Relaxed structures from a DFT study of P on Ge's site in Ge (Fd-3m); at the measured lattice

They can include metastable forms, forms that only their symmetry keeps from distorting, and reference structures, such as a clean host or a free molecule. Many lattices were held, and may come from another functional. Learned potentials proposed many of the starting structures, and made any amorphous part.

A supercell with the defect (63 Ge and 1 P atoms, charge +1), relaxed in r2SCAN:
64
Lattice="-11.3141 0.0001 0 -0.0001 11.3155 0 0 0 -11.3156" pbc="T T T"
Ge -10.622 0.692 -10.63
Ge -4.963 0.706 -10.606
Ge -7.788 3.527 -10.603
Ge -2.126 3.543 -10.604
Ge -10.609 6.352 -10.606
Ge -4.946 6.369 -10.603
Ge -7.771 9.189 -10.604
Ge -2.107 9.208 -10.622
Ge -6.365 2.124 -9.192
Ge -0.73 2.111 -9.202
Ge -9.19 4.95 -9.192
Ge -3.539 4.952 -9.19
Ge -6.363 7.776 -9.19
Ge -0.685 7.784 -9.198
Ge -9.203 10.585 -9.202
Ge -3.531 10.631 -9.198
Ge -7.788 0.709 -7.792
Ge -2.124 0.706 -7.767
Ge -10.606 3.526 -7.792
Ge -4.954 3.536 -7.776
Ge -7.779 6.361 -7.776
Ge -2.128 6.369 -7.784
Ge -10.608 9.191 -7.767
Ge -4.946 9.187 -7.784
Ge -9.185 2.129 -6.374
Ge -3.537 2.124 -6.364
Ge -0.703 4.95 -6.364
Ge -6.363 4.952 -6.366
Ge -9.19 7.778 -6.364
Ge -3.539 7.776 -6.366
Ge -6.365 10.613 -6.364
Ge -0.708 10.608 -6.362
Ge -10.602 0.713 -4.966
Ge -7.775 3.539 -4.954
Ge -4.954 6.361 -4.951
Ge -2.126 9.189 -4.958
Ge -4.938 0.709 -4.941
Ge -2.127 3.527 -4.941
Ge -10.606 6.377 -4.941
Ge -7.788 9.188 -4.942
Ge -6.355 2.129 -3.543
Ge -0.679 2.119 -3.534
Ge -3.537 4.95 -3.538
Ge -9.185 4.96 -3.543
Ge -6.365 7.778 -3.538
Ge -0.73 7.788 -3.525
Ge -9.195 10.636 -3.534
Ge -3.527 10.586 -3.525
Ge -7.763 0.713 -2.127
Ge -2.1 0.692 -2.107
Ge -4.938 3.526 -2.123
Ge -10.602 3.551 -2.127
Ge -7.788 6.377 -2.123
Ge -2.124 6.352 -2.12
Ge -10.622 9.216 -2.107
Ge -4.962 9.192 -2.12
Ge -9.195 2.119 -0.735
Ge -3.527 2.111 -0.684
Ge -6.365 4.95 -0.711
Ge -0.708 4.947 -0.707
Ge -9.204 7.788 -0.684
Ge -3.53 7.785 -0.729
Ge -6.368 10.608 -0.707
P -0.711 10.604 -0.703

A supercell with the defect (63 Ge and 1 P atoms, charge +1), relaxed in HSE06:
64
Lattice="-11.3141 0.0001 0 -0.0001 11.3155 0 0 0 -11.3156" pbc="T T T"
Ge -10.623 0.692 -10.629
Ge -4.961 0.705 -10.606
Ge -7.787 3.527 -10.602
Ge -2.125 3.542 -10.605
Ge -10.609 6.354 -10.606
Ge -4.947 6.368 -10.602
Ge -7.773 9.19 -10.605
Ge -2.105 9.21 -10.624
Ge -6.364 2.124 -9.193
Ge -0.728 2.113 -9.201
Ge -9.191 4.951 -9.193
Ge -3.538 4.951 -9.192
Ge -6.364 7.777 -9.192
Ge -0.687 7.784 -9.199
Ge -9.202 10.587 -9.201
Ge -3.531 10.628 -9.199
Ge -7.787 0.709 -7.789
Ge -2.124 0.705 -7.769
Ge -10.605 3.527 -7.789
Ge -4.953 3.535 -7.776
Ge -7.779 6.362 -7.776
Ge -2.129 6.368 -7.783
Ge -10.609 9.191 -7.768
Ge -4.947 9.187 -7.783
Ge -9.186 2.128 -6.372
Ge -3.536 2.124 -6.365
Ge -6.362 4.952 -6.367
Ge -0.703 4.95 -6.365
Ge -9.19 7.778 -6.365
Ge -3.538 7.777 -6.365
Ge -6.364 10.612 -6.365
Ge -0.707 10.608 -6.363
Ge -10.603 0.711 -4.963
Ge -7.776 3.538 -4.953
Ge -2.125 9.19 -4.957
Ge -4.94 0.709 -4.942
Ge -2.128 3.528 -4.942
Ge -10.605 6.374 -4.942
Ge -4.953 6.362 -4.95
Ge -7.787 9.187 -4.942
Ge -6.357 2.128 -3.542
Ge -0.681 2.12 -3.535
Ge -9.186 4.958 -3.542
Ge -3.537 4.951 -3.538
Ge -6.364 7.779 -3.538
Ge -0.728 7.787 -3.527
Ge -9.194 10.634 -3.535
Ge -3.528 10.587 -3.527
Ge -7.766 0.711 -2.126
Ge -2.101 0.692 -2.107
Ge -10.603 3.548 -2.126
Ge -4.94 3.527 -2.124
Ge -7.787 6.375 -2.124
Ge -2.124 6.354 -2.12
Ge -10.622 9.214 -2.107
Ge -4.961 9.191 -2.12
Ge -9.194 2.12 -0.733
Ge -3.528 2.113 -0.686
Ge -0.707 4.949 -0.707
Ge -6.364 4.951 -0.711
Ge -9.202 7.787 -0.686
Ge -3.53 7.785 -0.727
Ge -6.366 10.608 -0.707
P -0.709 10.606 -0.705

A supercell with the defect (63 Ge and 1 P atoms, charge +1), relaxed in PBEsol:
64
Lattice="-11.3141 0.0001 0 -0.0001 11.3155 0 0 0 -11.3156" pbc="T T T"
Ge -10.622 0.692 -10.63
Ge -4.962 0.704 -10.607
Ge -7.788 3.527 -10.601
Ge -2.126 3.542 -10.604
Ge -10.61 6.353 -10.607
Ge -4.948 6.367 -10.602
Ge -7.773 9.189 -10.604
Ge -2.106 9.209 -10.623
Ge -6.363 2.124 -9.193
Ge -0.728 2.112 -9.201
Ge -9.191 4.951 -9.193
Ge -3.538 4.951 -9.191
Ge -6.364 7.777 -9.191
Ge -0.687 7.784 -9.198
Ge -9.203 10.587 -9.201
Ge -3.531 10.629 -9.198
Ge -7.788 0.709 -7.791
Ge -2.124 0.705 -7.768
Ge -10.605 3.527 -7.791
Ge -4.954 3.535 -7.776
Ge -7.78 6.361 -7.776
Ge -2.129 6.367 -7.782
Ge -10.61 9.192 -7.768
Ge -4.948 9.186 -7.782
Ge -9.185 2.129 -6.373
Ge -3.537 2.124 -6.365
Ge -6.362 4.952 -6.367
Ge -0.702 4.95 -6.365
Ge -9.19 7.778 -6.365
Ge -3.538 7.777 -6.365
Ge -6.365 10.613 -6.365
Ge -0.707 10.608 -6.362
Ge -10.603 0.712 -4.965
Ge -7.776 3.539 -4.953
Ge -2.126 9.189 -4.956
Ge -4.939 0.709 -4.942
Ge -2.129 3.528 -4.942
Ge -10.605 6.375 -4.942
Ge -4.954 6.361 -4.95
Ge -7.787 9.186 -4.942
Ge -6.356 2.129 -3.543
Ge -0.681 2.121 -3.536
Ge -9.185 4.959 -3.543
Ge -3.537 4.952 -3.538
Ge -6.363 7.778 -3.538
Ge -0.728 7.787 -3.526
Ge -9.193 10.635 -3.536
Ge -3.528 10.587 -3.526
Ge -7.765 0.712 -2.127
Ge -2.1 0.693 -2.107
Ge -10.603 3.55 -2.127
Ge -4.939 3.527 -2.124
Ge -7.788 6.376 -2.124
Ge -2.123 6.353 -2.119
Ge -10.621 9.215 -2.108
Ge -4.962 9.192 -2.119
Ge -9.194 2.121 -0.734
Ge -3.528 2.112 -0.686
Ge -0.707 4.947 -0.707
Ge -6.365 4.95 -0.712
Ge -9.203 7.787 -0.686
Ge -3.531 7.785 -0.727
Ge -6.368 10.608 -0.707
P -0.71 10.605 -0.704

A supercell with the defect (63 Ge and 1 P atoms, charge +1), relaxed in RPBE:
64
Lattice="-11.3141 0.0001 0 -0.0001 11.3155 0 0 0 -11.3156" pbc="T T T"
Ge -10.623 0.691 -10.632
Ge -4.962 0.704 -10.607
Ge -7.788 3.527 -10.602
Ge -2.126 3.542 -10.604
Ge -10.61 6.353 -10.607
Ge -4.947 6.368 -10.602
Ge -7.773 9.189 -10.604
Ge -2.105 9.21 -10.624
Ge -6.364 2.123 -9.193
Ge -0.728 2.111 -9.202
Ge -9.191 4.951 -9.193
Ge -3.538 4.951 -9.191
Ge -6.364 7.777 -9.191
Ge -0.687 7.784 -9.198
Ge -9.203 10.587 -9.202
Ge -3.531 10.628 -9.198
Ge -7.788 0.708 -7.791
Ge -2.123 0.705 -7.768
Ge -10.606 3.527 -7.791
Ge -4.953 3.535 -7.777
Ge -7.779 6.362 -7.777
Ge -2.128 6.368 -7.782
Ge -10.609 9.192 -7.768
Ge -4.947 9.187 -7.782
Ge -9.186 2.129 -6.374
Ge -3.537 2.124 -6.365
Ge -0.703 4.95 -6.364
Ge -6.362 4.952 -6.367
Ge -9.191 7.778 -6.365
Ge -3.538 7.777 -6.365
Ge -6.365 10.613 -6.364
Ge -0.708 10.608 -6.362
Ge -10.602 0.712 -4.965
Ge -7.776 3.538 -4.953
Ge -2.126 9.19 -4.957
Ge -4.939 0.708 -4.942
Ge -2.128 3.527 -4.942
Ge -10.606 6.376 -4.942
Ge -4.953 6.362 -4.95
Ge -7.787 9.187 -4.942
Ge -6.356 2.129 -3.543
Ge -0.681 2.12 -3.535
Ge -9.186 4.959 -3.543
Ge -3.537 4.951 -3.537
Ge -6.364 7.778 -3.538
Ge -0.728 7.788 -3.525
Ge -9.194 10.635 -3.535
Ge -3.527 10.588 -3.525
Ge -7.764 0.712 -2.127
Ge -2.098 0.692 -2.106
Ge -4.939 3.527 -2.123
Ge -10.602 3.55 -2.127
Ge -7.788 6.376 -2.123
Ge -2.123 6.354 -2.119
Ge -10.622 9.217 -2.106
Ge -4.961 9.192 -2.119
Ge -9.194 2.12 -0.734
Ge -3.527 2.111 -0.686
Ge -6.365 4.95 -0.712
Ge -0.708 4.947 -0.707
Ge -9.203 7.788 -0.686
Ge -3.53 7.785 -0.727
Ge -6.368 10.608 -0.707
P -0.71 10.605 -0.704
